Relaxed surfaces of ThB12 (Fm-3m)

Miller indices refer to the conventional cell with roughly a = 7.6 Å. A slab's termination, or an adsorbate's site, needn't be the most stable one. Unless it was free, the lattice is the bulk crystal's, which may come from another functional.

A (100) slab (36 B and 3 Th atoms), relaxed in PBEsol with the first 13 atoms held:
39
Lattice="5.3458 0 0 0 5.3458 0 0 0 25.6855" pbc="T T F"
Th 0 0 11.59
B 2.673 0.87 11.59
B 0.87 2.673 11.59
B 4.475 2.673 11.59
B 2.673 4.475 11.59
B 1.772 1.772 12.865
B 3.574 1.772 12.865
B 1.772 3.574 12.865
B 3.574 3.574 12.865
B 0.901 0.901 14.095
B 4.444 0.901 14.095
B 0.901 4.444 14.095
B 4.444 4.444 14.095
Th 2.673 2.673 7.88
B 1.861 0.001 7.98
B 0.001 1.861 7.98
B 5.345 3.485 7.98
B 3.485 5.345 7.98
B 0.925 0.925 9.078
B 4.42 0.926 9.075
B 0.926 4.42 9.075
B 4.421 4.421 9.078
B 1.779 1.779 10.326
B 3.573 1.773 10.333
B 1.773 3.573 10.333
B 3.567 3.567 10.326
Th 2.673 2.673 15.248
B 3.55 0.014 15.394
B 5.332 1.795 15.394
B 0.014 3.55 15.394
B 1.795 5.332 15.394
B 4.312 1.034 16.686
B 1.034 4.312 16.686
B 0.695 0.695 16.814
B 4.651 4.651 16.814
B 1.672 1.672 17.723
B 3.674 3.674 17.723
B 3.278 2.068 17.774
B 2.068 3.278 17.774

A (531) slab (96 B and 8 Th atoms), relaxed in PBEsol with the first 39 atoms held:
104
Lattice="9.2591 0 0 -1.5432 9.1296 0 0 0 25.843" pbc="T T F"
B 4.127 4.355 11.213
B 0.502 7.383 11.242
B 3.086 2.069 11.644
B 2.566 5.147 11.644
B 0.018 2.096 11.658
B 6.155 2.096 11.658
B 2.064 8.174 11.673
Th 4.63 7.043 11.866
B 1.525 2.86 12.075
B 4.647 2.86 12.075
B 7.716 2.887 12.089
B 7.196 5.912 12.06
B 6.693 8.939 12.089
B 6.675 0.601 12.52
B -0.502 6.703 12.491
B 1.525 4.443 12.936
B 4.647 4.443 12.936
B 7.716 4.416 12.922
B 7.196 7.495 12.922
B 8.236 1.392 12.951
Th 1.543 0.261 13.144
B 2.566 8.259 13.338
B 3.607 2.157 13.367
B 0.018 5.208 13.352
B 3.086 5.235 13.367
B 6.155 5.208 13.352
B 2.046 2.948 13.798
B 4.127 9.051 13.769
B 4.109 0.713 14.199
B 3.607 3.74 14.229
B 0.018 6.791 14.214
B 3.086 6.764 14.199
B 6.155 6.791 14.214
Th 6.173 2.608 14.422
B 8.739 1.477 14.615
B 8.236 4.504 14.645
B 1.525 7.555 14.63
B 4.647 7.555 14.63
B 7.716 7.583 14.645
B -0.174 4.196 7.918
Th 7.643 9.113 8.149
B 2.872 4.643 8.198
B 5.987 4.836 8.16
B 1.299 4.946 8.184
B 7.644 4.992 8.247
B 4.421 5.163 8.21
B 1.367 7.939 8.501
B 1.825 1.88 8.555
B 0.39 2.681 8.588
B 2.706 8.972 8.761
B 5.821 0.384 8.898
B 2.58 0.463 9.002
B 4.623 6.69 9.027
B 2.052 3.443 9.113
B 1.501 6.405 9.13
B 7.665 6.58 9.069
Th 4.54 2.544 9.301
B 3.01 7.342 9.374
B 7.13 1.189 9.504
B -0.042 7.321 9.478
B 6.167 7.338 9.537
B 6.686 4.264 9.665
B 8.694 1.955 9.877
B 5.154 5.065 9.976
B -0.012 8.88 10.343
B 7.154 2.792 10.386
B 6.229 8.832 10.389
B 6.715 5.863 10.456
B 3.132 8.888 10.459
Th -0.04 4.699 10.568
B 0.035 0.516 10.787
B 6.173 0.507 10.818
B 3.109 0.576 10.796
B 2.558 3.564 10.801
B 2.061 6.57 10.83
B 1.02 2.287 15.06
B 6.674 5.298 15.075
B 6.246 0.046 15.441
B 8.719 3.071 15.412
B 1.521 9.122 15.428
B 8.214 6.06 15.496
B 7.695 9.121 15.489
Th 1.545 4.896 15.789
B 1.588 0.736 15.873
B 7.706 0.782 15.865
B 4.08 3.768 15.92
B 3.638 6.81 15.927
B 4.59 0.668 15.996
B 5.74 4.604 16.39
B 4.298 5.361 16.372
B 2.199 7.788 16.357
B 3.822 8.342 16.591
B 7.692 2.417 16.814
B 1.62 2.172 16.85
B 4.763 2.217 16.866
B 3.211 2.621 16.886
B 0.056 2.727 17.034
Th 6.274 7.331 16.961
B 6.149 3.106 17.086
B -0.402 6.388 17.053
B 0.625 0.25 17.275
B 0.995 7.126 17.263
B 8.521 1.159 17.403
B -0.391 7.876 17.648

A (511) slab (84 B and 7 Th atoms), relaxed in PBEsol with the first 33 atoms held:
91
Lattice="5.3458 0 0 -2.6729 13.8887 0 0 0 25.8382" pbc="T T F"
B 0.901 0.185 11.21
B 4.444 0.185 11.21
B 2.673 9.45 11.227
Th 0 10.288 11.464
B 1.772 6.502 11.718
B 3.574 6.502 11.718
B 2.673 11.125 11.701
B 0.901 3.595 12.175
B 4.444 3.595 12.175
B 1.772 8.236 12.208
B 3.574 8.236 12.208
B -0.87 12.86 12.192
B 0.87 12.86 12.192
B 0 0.706 12.682
B -0.901 5.329 12.665
B 0.901 5.329 12.665
Th 2.673 1.543 12.919
B 0 2.381 13.156
B -1.772 11.646 13.173
B 1.772 11.646 13.173
B 1.803 4.115 13.647
B 3.543 4.115 13.647
B -0.901 8.739 13.63
B 0.901 8.739 13.63
B -1.772 13.38 13.663
B 1.772 13.38 13.663
B 0 5.85 14.137
B -0.901 10.473 14.12
B 0.901 10.473 14.12
Th 2.673 6.687 14.374
B 0.901 2.901 14.628
B 4.444 2.901 14.628
B 0 7.525 14.611
B 2.191 2.205 8.053
B -1.89 11.095 8.124
B 1.862 11.035 8.175
B 1.837 3.692 8.361
B 3.384 3.387 8.465
Th -2.655 13.799 8.624
B -0.011 13.047 8.659
B 2.647 0.779 8.778
B -0.925 9.962 8.788
B 0.738 10.064 8.829
B 0.883 2.563 9.321
B 4.557 2.556 9.316
B -0.927 11.819 9.323
B 0.91 11.867 9.326
B 3.714 7.064 9.442
B 2.176 7.51 9.438
B 3.467 8.776 9.671
B 2.595 4.327 9.798
B 1.711 9.035 9.781
Th -0.024 5.094 9.985
B 3.608 1.329 10.204
B 1.774 1.342 10.269
B 2.62 5.975 10.258
B 0.913 7.701 10.744
B -1.784 12.345 10.747
B 1.771 3.065 10.818
B 3.574 3.1 10.752
B -0.789 7.699 10.776
B 1.774 12.342 10.755
B 1.766 0.01 15.086
B -0.868 4.634 15.106
B 0.913 4.657 15.103
B 1.847 9.288 15.082
B 3.553 9.266 15.095
B 0.932 13.861 15.071
B -0.014 10.997 15.541
B 1.725 1.771 15.583
B 3.595 1.752 15.613
B -1.046 7.917 16.011
Th 2.69 11.839 16.041
B -0.001 12.665 15.978
B 0.679 8.097 16.191
B 0.886 0.591 16.538
B 4.57 0.565 16.513
B 3.653 5.177 16.537
B 1.761 5.328 16.545
B 1.016 9.776 16.473
B -0.673 9.426 16.604
B 3.339 6.769 16.937
B 2.589 2.452 17
B 1.663 6.982 16.999
B 2.608 4.041 17.087
Th -0.055 3.2 17.182
B 3.15 1.037 17.463
B -0.004 10.59 17.469
B 0.937 13.369 17.463
B -0.746 13.575 17.513
B -0.056 12.154 17.843

A (111) slab (36 B and 3 Th atoms), relaxed in PBEsol with the first 13 atoms held:
39
Lattice="5.3458 0 0 -2.6729 4.6296 0 0 0 27.2426" pbc="T T F"
B -0.901 2.566 12.175
B 0.901 2.566 12.175
B 0 4.127 12.175
Th 0 0 12.885
B 2.673 0.502 13.596
B 1.772 2.064 13.596
B 3.574 2.064 13.596
B -0.87 1.543 15.068
B 0.87 1.543 15.068
B -1.772 3.104 15.068
B 1.772 3.104 15.068
B -0.901 4.612 15.068
B 0.901 4.612 15.068
B 0 0.923 8.052
B -1.873 4.168 8.052
B 1.873 4.168 8.052
Th 2.673 1.543 8.515
B 0 2.082 9.257
B -0.87 3.588 9.257
B 0.87 3.588 9.257
B 1.775 0.025 10.701
B 3.57 0.025 10.701
B 0.909 1.525 10.701
B 4.437 1.525 10.701
B 1.807 3.08 10.701
B 3.539 3.08 10.701
B 1.776 1.026 16.529
B 3.569 1.026 16.529
B 2.673 2.578 16.529
Th 0 3.086 17.293
B 0.882 0.509 17.927
B 4.464 0.509 17.927
B 2.673 3.611 17.927
B 1.789 0.001 19.44
B 3.557 0.001 19.44
B 0.896 1.549 19.44
B 4.45 1.549 19.44
B 1.779 3.08 19.44
B 3.567 3.08 19.44

A (211) slab (84 B and 7 Th atoms), relaxed in PBEsol:
91
Lattice="5.3458 0 0 0 13.0944 0 0 0 25.9198" pbc="T T F"
B 0 3.502 7.737
B 0 5.157 7.887
B 1.851 11.691 8.193
B 3.495 11.691 8.193
Th 2.673 4.316 8.334
B 0.808 10.513 8.276
B 4.538 10.513 8.276
B 0.815 2.353 8.506
B 4.531 2.353 8.506
B 0.864 6.262 8.724
B 4.482 6.262 8.724
B 1.837 9.216 8.826
B 3.509 9.216 8.826
B 0.873 7.916 9.418
B 4.473 7.916 9.418
B 2.673 12.323 9.526
B 1.796 2.131 9.835
B 3.549 2.131 9.835
Th 0 12.995 9.767
B 1.749 10.849 9.902
B 3.597 10.849 9.902
B 1.839 6.489 10.019
B 3.507 6.489 10.019
B 2.673 0.693 10.386
B 0.921 5.1 10.429
B 4.425 5.1 10.429
B 1.771 3.637 10.853
B 3.575 3.637 10.853
B 0 8.004 10.983
B 0.862 2.152 11.367
B 4.484 2.152 11.367
Th 2.673 8.708 11.437
B 0.888 10.888 11.404
B 4.458 10.888 11.404
B 0.9 6.556 11.539
B 4.446 6.556 11.539
B 1.767 0.696 11.905
B 3.579 0.696 11.905
B 0 9.429 11.96
B 2.673 3.662 12.429
B 0.895 12.38 12.395
B 4.45 12.38 12.395
B 1.773 2.174 12.91
B 3.573 2.174 12.91
Th 0 4.365 12.96
B 1.773 6.556 13.01
B 3.573 6.556 13.01
B 1.803 10.912 12.96
B 3.543 10.912 12.96
B 2.673 5.067 13.491
B 0.895 9.444 13.525
B 4.45 9.444 13.525
B 1.767 8.033 14.015
B 3.579 8.033 14.015
B 0 12.395 13.959
B 0.9 2.174 14.381
B 4.446 2.174 14.381
Th 2.673 0.022 14.483
B 0.888 10.936 14.515
B 4.458 10.936 14.515
B 0.862 6.577 14.552
B 4.484 6.577 14.552
B 0 0.726 14.936
B 1.771 5.093 15.067
B 3.575 5.093 15.067
B 0.921 3.629 15.491
B 4.425 3.629 15.491
B 2.673 8.037 15.534
B 1.839 2.241 15.901
B 3.507 2.241 15.901
B 1.749 10.974 16.018
B 3.597 10.974 16.018
B 1.796 6.598 16.085
B 3.549 6.598 16.085
Th 0 8.829 16.153
B 2.673 9.501 16.394
B 0.873 0.813 16.502
B 4.473 0.813 16.502
B 1.837 12.608 17.094
B 3.509 12.608 17.094
B 0.864 2.468 17.196
B 4.482 2.468 17.196
B 0.815 6.377 17.414
B 4.531 6.377 17.414
Th 2.673 4.413 17.585
B 0.808 11.311 17.644
B 4.538 11.311 17.644
B 1.851 10.133 17.727
B 3.495 10.133 17.727
B 0 3.573 18.033
B 0 5.228 18.182

A (531) slab (96 B and 8 Th atoms), relaxed in PBEsol:
104
Lattice="9.2591 0 0 -1.5432 9.1296 0 0 0 25.8726" pbc="T T F"
B 2.391 8.696 8.064
B 4.625 6.531 8.342
B 1.491 7.25 8.339
B 0.851 8.919 8.338
Th 4.694 2.26 8.514
B 7.566 6.957 8.607
B 3.123 7.253 8.592
B 6.028 7.383 8.607
B -0.139 7.497 8.656
B 7.293 1.247 8.878
B 6.506 4.276 8.999
B 5.054 5.009 8.984
B 8.856 2.157 9.219
B 1.168 2.744 9.229
B 7.252 2.866 9.421
B 6.696 5.839 9.545
B 6.151 8.846 9.55
B 3.137 8.897 9.625
B -0.164 8.951 9.616
Th -0.071 4.881 9.746
B 2.473 3.522 9.885
B 3.087 0.459 9.97
B 6.152 0.513 10.002
B -0.088 0.589 9.986
B 2.08 6.666 10.023
B 4.055 4.283 10.231
B 0.521 7.429 10.453
B 3.119 2.015 10.742
B 6.193 2.107 10.752
B 2.525 5.16 10.761
B 0.043 2.133 10.905
B 2.101 8.181 10.932
Th 4.605 7.051 11.017
B 1.549 2.846 11.247
B 4.657 2.837 11.153
B 7.762 2.939 11.235
B 7.195 5.926 11.237
B 6.666 8.92 11.276
B 6.677 0.606 11.708
B -0.484 6.72 11.689
B 4.614 4.431 11.988
B 8.225 1.389 12.111
B 7.711 4.434 12.071
B 1.51 4.458 12.061
B 7.195 7.505 12.09
Th 1.556 0.251 12.339
B 3.607 2.142 12.486
B 0.033 5.222 12.518
B 6.125 5.199 12.46
B 3.069 5.251 12.491
B 2.573 8.258 12.564
B 4.119 9.046 12.916
B 2.054 2.953 12.957
B 3.599 3.741 13.308
B 4.109 0.727 13.386
B 3.103 6.748 13.381
B 0.048 6.8 13.413
B 6.14 6.777 13.354
Th 6.159 2.619 13.533
B 8.75 1.48 13.762
B 8.237 4.494 13.782
B 4.662 7.541 13.812
B 7.721 7.565 13.802
B 1.559 7.568 13.885
B 1.039 2.263 14.165
B 6.657 5.279 14.184
B 6.166 0.023 14.626
B -0.494 3.079 14.597
B -1.023 6.073 14.636
B 7.67 9.06 14.638
B 3.059 0.032 14.719
B 4.072 3.818 14.94
Th 1.568 4.948 14.855
B 7.673 0.736 14.967
B 1.523 0.762 15.121
B 4.597 0.854 15.131
B 3.648 6.839 15.111
B 5.652 4.57 15.42
B 2.118 7.716 15.641
B 4.093 5.333 15.849
B 7.804 2.28 15.887
B 1.564 2.356 15.87
B 4.629 2.411 15.903
B 3.7 8.477 15.987
Th 6.244 7.118 16.127
B 3.036 3.102 16.248
B 6.337 3.048 16.257
B 0.022 3.153 16.323
B -0.523 6.16 16.327
B 0.464 0.003 16.452
B 6.548 0.125 16.643
B 8.119 0.712 16.653
B 1.118 6.99 16.889
B -0.333 7.723 16.874
B 0.423 1.622 16.995
B 6.311 4.502 17.216
B 0.145 4.616 17.265
B 3.05 4.746 17.281
B 7.865 5.042 17.265
Th 3.022 0.61 17.358
B 5.322 3.08 17.535
B 4.682 4.749 17.534
B 1.548 5.468 17.531
B 3.782 3.303 17.809

A (531) slab (96 B and 8 Th atoms), relaxed in PBEsol with the first 44 atoms held:
104
Lattice="9.2591 0 0 -1.5432 9.1296 0 0 0 25.4417" pbc="T T F"
B 0.018 2.096 10.811
B 3.086 2.069 10.797
B 6.155 2.096 10.811
B 2.566 5.147 10.797
B 2.064 8.174 10.826
Th 4.63 7.043 11.019
B 1.525 2.86 11.228
B 4.647 2.86 11.228
B 7.716 2.887 11.242
B 7.196 5.912 11.213
B 6.693 8.939 11.242
B -0.502 6.703 11.644
B 6.675 0.601 11.673
B 8.236 1.392 12.104
B 1.525 4.443 12.089
B 4.647 4.443 12.089
B 7.716 4.416 12.075
B 7.196 7.495 12.075
Th 1.543 0.261 12.297
B 3.607 2.157 12.52
B 0.018 5.208 12.505
B 3.086 5.235 12.52
B 6.155 5.208 12.505
B 2.566 8.259 12.491
B 4.127 9.051 12.922
B 2.046 2.948 12.951
B 4.109 0.713 13.352
B 3.607 3.74 13.382
B 0.018 6.791 13.367
B 3.086 6.764 13.352
B 6.155 6.791 13.367
Th 6.173 2.608 13.575
B 8.739 1.477 13.769
B 8.236 4.504 13.798
B 1.525 7.555 13.783
B 4.647 7.555 13.783
B 7.716 7.583 13.798
B 1.041 2.269 14.199
B 6.675 5.296 14.229
B 3.068 0.009 14.645
B 6.191 0.009 14.645
B 8.739 3.06 14.63
B 7.716 9.111 14.63
B -1.023 6.087 14.66
B 2.44 8.654 7.982
B 0.646 2.409 8.24
B 1.533 7.235 8.286
B 0.904 8.923 8.306
B 4.695 6.543 8.368
Th 4.579 2.296 8.484
B 1.945 3.199 8.474
B 7.61 6.956 8.571
B 3.165 7.254 8.585
B 6.083 7.44 8.579
B -0.091 7.479 8.626
B 6.969 1.271 8.783
B 8.624 1.743 9.016
B 6.533 4.259 9.047
B 5.094 5.023 9.055
B 6.222 8.994 9.432
B 7.208 2.805 9.489
B 6.728 5.851 9.527
B -0.082 8.902 9.623
B 3.119 8.89 9.596
Th 0 4.755 9.681
B 2.594 3.593 9.935
B 3.097 0.502 9.966
B 6.119 0.496 10.015
B 2.094 6.629 9.989
B 0.019 0.521 10.069
B 4.136 4.345 10.362
B 0.522 7.353 10.413
Th 1.556 4.923 14.89
B 7.711 0.748 15.013
B 4.617 0.813 15.032
B 4.122 3.806 15.004
B 1.602 0.783 15.093
B 3.633 6.869 15.085
B 5.636 4.632 15.487
B 2.048 7.658 15.526
B 4.093 5.401 15.834
B 1.636 2.346 15.913
B 4.588 2.318 15.917
B 7.784 2.383 15.905
B 3.587 8.442 15.94
Th 6.191 7.301 16.166
B 0.557 0.082 16.332
B -0.577 6.153 16.334
B 0.059 3.031 16.372
B 3.105 3.139 16.351
B 6.267 3 16.499
B 8.715 1.28 16.836
B 1.084 6.942 16.837
B -0.342 7.749 16.791
B 7.079 1.25 17.085
B 5.786 0.177 17.251
Th 3.124 0.498 17.309
B 5.47 1.774 17.303
B 0.128 4.603 17.271
B 6.242 4.598 17.318
B 3.072 4.707 17.25
B 7.819 5.006 17.302
B 4.662 4.895 17.466
B 1.581 5.439 17.539

A (210) slab (84 B and 7 Th atoms), relaxed in PBEsol with the first 36 atoms held:
91
Lattice="7.56 0 0 -3.78 8.4524 0 0 0 27.4925" pbc="T T F"
B 2.505 2.831 11.781
B 5.055 2.831 11.781
B -1.275 5.641 11.761
B 1.275 5.641 11.761
B 0 8.433 11.781
B -1.275 3.931 12.331
B 1.275 3.931 12.331
B 0 6.781 12.331
B 2.505 1.12 12.351
B 5.055 1.12 12.351
B 3.78 2.26 12.921
Th 3.78 5.071 12.901
B 3.78 7.882 12.881
B 1.275 0.57 13.451
B 6.285 0.57 13.451
B 0 3.361 13.471
B -1.275 6.211 13.471
B 1.275 6.211 13.471
B 0 1.71 14.021
B -1.275 4.501 14.041
B 1.275 4.501 14.041
B -2.505 7.312 14.021
B 2.505 7.312 14.021
Th 3.78 0 14.591
B 3.78 2.811 14.572
B 0 5.641 14.611
B 2.505 3.951 15.142
B 5.055 3.951 15.142
B 1.275 1.14 15.161
B 6.285 1.14 15.161
B 3.78 6.742 15.161
B 2.505 2.241 15.712
B 5.055 2.241 15.712
B 3.78 5.091 15.712
B -2.505 7.882 15.732
B 2.505 7.882 15.732
Th 3.78 3.305 7.942
B 3.78 5.907 7.915
B -2.915 7.196 8.503
B 2.915 7.196 8.503
B 0 1.737 8.571
B -1.345 4.355 8.718
B 1.345 4.355 8.718
B 1.317 2.742 8.937
B 6.243 2.742 8.937
B -2.442 5.551 8.929
B 2.442 5.551 8.929
B 0 0.101 9.015
B 3.78 1.087 9.537
Th 0 6.739 9.53
B 0 3.905 9.598
B 2.535 2.214 10.079
B 5.025 2.214 10.079
B 3.78 4.979 10.065
B -2.479 7.901 10.131
B 2.479 7.901 10.131
B 2.525 0.524 10.632
B 5.035 0.524 10.632
B 3.78 3.375 10.655
B -2.497 6.193 10.651
B 2.497 6.193 10.651
Th 0 1.67 11.233
B 0 4.506 11.218
B 3.78 7.336 11.25
B 0 6.224 16.232
B 0 0.574 16.285
Th 0 3.395 16.277
B 3.78 1.675 16.823
B 2.446 4.567 16.828
B 5.114 4.567 16.828
B -1.297 7.306 16.81
B 1.297 7.306 16.81
B -1.223 5.606 17.355
B 1.223 5.606 17.355
B 3.78 0.096 17.514
B 2.632 2.836 17.466
B 4.928 2.836 17.466
B 3.78 4.122 17.726
B 0 1.275 17.914
Th 3.78 6.8 17.92
B -1.454 7.956 18.495
B 1.454 7.956 18.495
B 1.374 2.384 18.567
B 6.186 2.384 18.567
B 0 4.964 18.6
B 1.353 0.789 18.74
B 6.207 0.789 18.74
B 0 3.271 18.925
B -0.852 6.363 18.967
B 0.852 6.363 18.967
B 0 7.763 19.121

A (311) slab (60 B and 5 Th atoms), relaxed in PBEsol with the first 21 atoms held:
65
Lattice="5.3458 0 0 -2.6729 8.8649 0 0 0 26.275" pbc="T T F"
B -0.87 7.253 11.627
B 0.87 7.253 11.627
B 0 0.019 12.395
B 0.901 2.952 12.369
B 4.444 2.952 12.369
B -1.772 5.894 12.395
B 1.772 5.894 12.395
Th 2.673 0.806 12.766
B 0 1.593 13.137
B -0.901 4.582 13.137
B 0.901 4.582 13.137
B -1.772 7.525 13.164
B 1.772 7.525 13.164
B 1.803 3.224 13.906
B 3.543 3.224 13.906
B -0.901 7.787 14.648
B 0.901 7.787 14.648
B 0.901 1.865 14.675
B 4.444 1.865 14.675
B 0 4.854 14.675
Th 2.673 5.641 15.046
B -0.871 4.996 7.922
B 0.849 5.011 7.927
B 2.662 0.601 8.035
B -0.006 7.814 8.089
B 1.776 1.947 8.205
B 3.558 1.936 8.217
Th 2.668 8.752 8.244
B 3.536 3.698 8.543
B 1.788 3.705 8.553
B -0.964 6.577 8.589
B 0.967 6.591 8.591
B 0.83 2.417 9.468
B 4.506 2.418 9.47
B 1.734 1.058 10.073
B 3.606 1.062 10.084
B 2.672 4.026 10.112
B -1.786 6.94 10.099
B 1.791 6.946 10.098
Th -0.001 4.806 10.524
B -1.78 8.591 10.819
B 1.776 8.598 10.826
B 1.786 2.693 10.935
B 3.556 2.695 10.939
B 2.672 5.595 10.876
B 1.759 0.572 15.435
B 3.583 0.574 15.401
B -0.895 3.5 15.417
B 0.899 3.491 15.414
B -0.016 6.413 15.39
B -1.893 8.098 16.141
B 1.766 8.101 16.177
B 1.796 3.709 16.899
B 3.62 3.814 16.921
B 0.959 6.62 16.86
B 2.74 0.824 16.98
B -0.794 6.858 17.065
Th 0.049 1.713 17.295
B 2.766 2.451 17.358
B 0.504 8.057 17.5
B -1.048 8.505 17.564
B 1.919 5.44 17.657
B 3.568 5.559 17.769
B 0.85 4.32 18.163
B -0.742 4.406 18.207

A (331) slab (72 B and 6 Th atoms), relaxed in PBEsol:
78
Lattice="5.3458 0 0 2.6729 11.6508 0 0 0 26.0665" pbc="T T F"
B 1.567 2.491 8.174
B 4.73 4.636 8.238
B 1.886 0.982 8.292
B 6.112 5.526 8.467
B 4.611 6.166 8.646
B 3.145 2.075 8.655
B 6.193 3.828 8.707
Th 5.319 8.64 8.741
B 4.074 3.373 9.026
B 4.545 11.169 9.091
B 3.56 5.015 9.534
B 2.749 8.739 9.519
B 6.111 11.016 9.475
B 1.838 4.981 9.614
B 2.778 0.836 9.792
B 6.157 6.408 10.05
B 3.585 10.176 10.119
B 7.212 10.086 10.163
Th 5.39 1.212 10.348
B 4.398 6.49 10.274
B 7.067 7.815 10.614
B 4.46 3.826 10.725
B 0.905 3.867 10.663
B 3.511 7.798 10.795
B 5.312 5.294 11.278
B 4.46 9.21 11.326
B 6.17 9.19 11.317
B 2.7 1.422 11.371
B 1.769 2.87 11.815
B 3.583 2.873 11.879
B 7.12 10.639 11.932
B 3.563 10.659 11.886
Th 2.669 5.531 12.169
B 1.768 0.38 12.46
B 3.585 0.373 12.504
B 3.566 8.188 12.509
B 7.117 8.161 12.468
B 0.864 1.842 13.011
B 5.338 5.704 12.969
B 4.482 1.837 13.055
B 2.681 9.626 13.097
B 1.761 3.306 13.562
B 3.578 3.3 13.606
B 4.453 7.142 13.558
B 6.247 7.169 13.599
Th 5.349 9.799 13.897
B 6.245 4.691 14.134
B 1.763 0.806 14.187
B 4.455 4.671 14.18
B 3.577 0.81 14.251
B 2.646 2.257 14.696
B 1.848 6.14 14.75
B 3.559 6.12 14.741
B 2.707 10.036 14.788
B 4.507 7.532 15.271
B 3.559 11.504 15.341
B 7.113 11.463 15.403
B 6.298 7.515 15.452
Th 5.302 2.467 15.719
B 3.62 8.84 15.792
B 4.434 5.154 15.948
B 6.152 5.244 15.903
B 7.207 8.922 16.016
B 2.567 2.843 16.274
B 5.27 6.591 16.548
B 4.459 10.315 16.533
B 6.18 10.349 16.453
B 1.908 4.314 16.592
B 1.272 0.306 17.04
B 3.474 4.161 16.975
Th 2.7 6.69 17.325
B 2.201 1.605 17.411
B 3.408 9.164 17.421
B 7.171 11.502 17.36
B 7.252 9.804 17.599
B 3.46 2.697 17.774
B 3.289 10.694 17.829
B 3.779 1.188 17.893

A (110) slab (96 B and 8 Th atoms), relaxed in PBEsol:
104
Lattice="5.3458 0 0 0 15.1201 0 0 0 26.3115" pbc="T T F"
Th 5.322 7.56 7.868
B 0.778 3.536 8.339
B 0.778 11.584 8.339
B 1.135 2.044 8.595
B 2.484 7.56 8.596
B 1.135 13.076 8.595
B 0.766 5.153 8.764
B 0.766 9.967 8.764
B 4.892 2.545 8.957
B 4.892 12.576 8.957
B 3.382 0 9.111
B 4.552 5.429 9.131
B 4.552 9.691 9.131
B 1.937 0.904 9.44
B 1.937 14.216 9.44
B 3.901 1.425 9.641
B 1.709 6.317 9.569
B 3.434 6.501 9.571
B 3.434 8.619 9.571
B 1.709 8.803 9.569
B 3.901 13.695 9.641
B 5.202 4.039 9.744
B 5.202 11.082 9.744
Th 2.611 3.796 10.389
Th 2.611 11.324 10.389
B 4.568 0 10.469
B 0.831 7.56 10.496
B 0.969 0 10.571
B 4.466 7.56 10.553
B 1.834 1.318 11.327
B 1.834 13.802 11.327
B 3.612 1.34 11.39
B 5.307 3.811 11.425
B 1.741 6.289 11.388
B 1.741 8.831 11.388
B 5.307 11.31 11.425
B 3.612 13.78 11.39
B 3.523 6.287 11.453
B 3.523 8.833 11.453
B 2.739 0 12.195
B 0.929 2.516 12.211
B 0.929 12.604 12.211
B 4.466 2.516 12.284
B 0.879 5.067 12.257
B 4.41 5.069 12.303
B 0.879 10.053 12.257
B 4.41 10.051 12.303
B 4.466 12.605 12.284
B 2.618 7.56 12.354
B 1.81 3.787 13.133
B 1.81 11.333 13.133
Th 0.057 0 13.155
B 3.535 3.773 13.179
Th 5.288 7.56 13.157
B 3.535 11.347 13.179
B 2.727 0 13.958
B 0.936 2.491 14.009
B 0.88 5.044 14.028
B 0.88 10.076 14.028
B 0.936 12.629 14.009
B 4.466 2.493 14.054
B 4.417 5.044 14.1
B 2.607 7.56 14.117
B 4.417 10.076 14.1
B 4.466 12.627 14.054
B 1.823 1.273 14.858
B 3.604 1.271 14.923
B 0.038 3.75 14.886
B 1.734 6.22 14.922
B 1.734 8.9 14.922
B 0.038 11.371 14.886
B 1.823 13.847 14.858
B 3.604 13.849 14.923
B 3.512 6.242 14.984
B 3.512 8.878 14.984
B 4.377 7.56 15.741
B 0.88 0 15.758
B 4.515 0 15.816
B 0.778 7.56 15.842
Th 2.735 3.764 15.923
Th 2.735 11.356 15.923
B 0.144 3.521 16.567
B 0.144 11.599 16.567
B 1.911 1.059 16.741
B 3.637 1.243 16.743
B 1.445 6.135 16.67
B 1.445 8.985 16.67
B 3.637 13.877 16.743
B 1.911 14.061 16.741
B 3.409 6.656 16.871
B 3.409 8.464 16.871
B 0.794 2.131 17.181
B 1.964 7.56 17.201
B 0.794 12.989 17.181
B 0.453 5.015 17.355
B 0.453 10.105 17.355
B 4.579 2.407 17.547
B 4.579 12.713 17.547
B 2.862 0 17.716
B 4.21 5.516 17.716
B 4.21 9.604 17.716
B 4.568 4.024 17.973
B 4.568 11.096 17.973
Th 0.024 0 18.444

A (100) slab (72 B and 6 Th atoms), relaxed in PBEsol:
78
Lattice="5.3458 0 0 0 10.6915 0 0 0 25.7292" pbc="T T F"
B 2.074 2.078 7.95
B 3.279 3.247 7.946
B 3.283 7.424 7.948
B 2.075 8.592 7.944
B 3.657 1.653 8.023
B 1.698 3.674 8.017
B 1.699 6.999 8.035
B 3.656 9.019 8.034
B 2.599 0.824 9.108
B 0.836 2.66 9.114
B 4.517 2.671 9.115
B 2.756 4.5 9.108
Th 0.006 5.338 9.087
B 2.76 6.17 9.108
B 0.838 8.022 9.117
B 4.519 7.999 9.117
B 2.594 9.846 9.109
Th 0.004 10.682 9.087
B 3.585 1.732 10.341
B 1.77 3.595 10.344
B 1.776 7.085 10.344
B 3.58 8.933 10.346
B 1.781 1.788 10.374
B 3.573 3.54 10.376
B 3.58 7.126 10.381
B 1.775 8.892 10.382
B 0.916 0.897 11.576
B 4.467 0.88 11.55
B 0.888 4.447 11.552
B 4.439 4.43 11.577
B 0.893 6.231 11.55
B 4.444 6.236 11.578
B 0.912 9.782 11.579
B 4.462 9.788 11.551
B 5.342 1.795 12.841
Th 2.677 2.664 12.839
B 0.011 3.531 12.84
B 1.8 5.338 12.834
B 3.536 5.334 12.842
B 0.016 7.141 12.84
Th 2.678 8.009 12.837
B 5.338 8.877 12.839
B 1.82 10.687 12.842
B 3.556 10.683 12.835
B 0.915 0.897 14.108
B 4.468 0.879 14.124
B 0.889 4.447 14.118
B 4.441 4.431 14.107
B 0.908 6.242 14.112
B 4.459 6.223 14.115
B 0.897 9.795 14.113
B 4.447 9.776 14.112
B 1.783 1.77 15.311
B 3.589 1.752 15.326
B 1.769 3.574 15.315
B 3.572 3.559 15.309
B 1.781 7.112 15.316
B 3.584 7.103 15.313
B 1.771 8.913 15.308
B 3.573 8.905 15.314
B 2.665 0.814 16.563
B 0.839 2.664 16.561
B 4.522 2.678 16.559
B 2.686 4.502 16.561
Th 0.009 5.341 16.602
B 2.677 6.164 16.562
B 0.836 8.01 16.563
B 4.518 8.015 16.562
B 2.677 9.843 16.56
Th 0.003 10.677 16.601
B 3.674 1.667 17.664
B 2.081 2.065 17.713
B 3.275 3.256 17.72
B 1.689 3.655 17.689
B 3.675 7.012 17.687
B 2.079 7.408 17.707
B 3.273 8.603 17.715
B 1.683 9.001 17.697
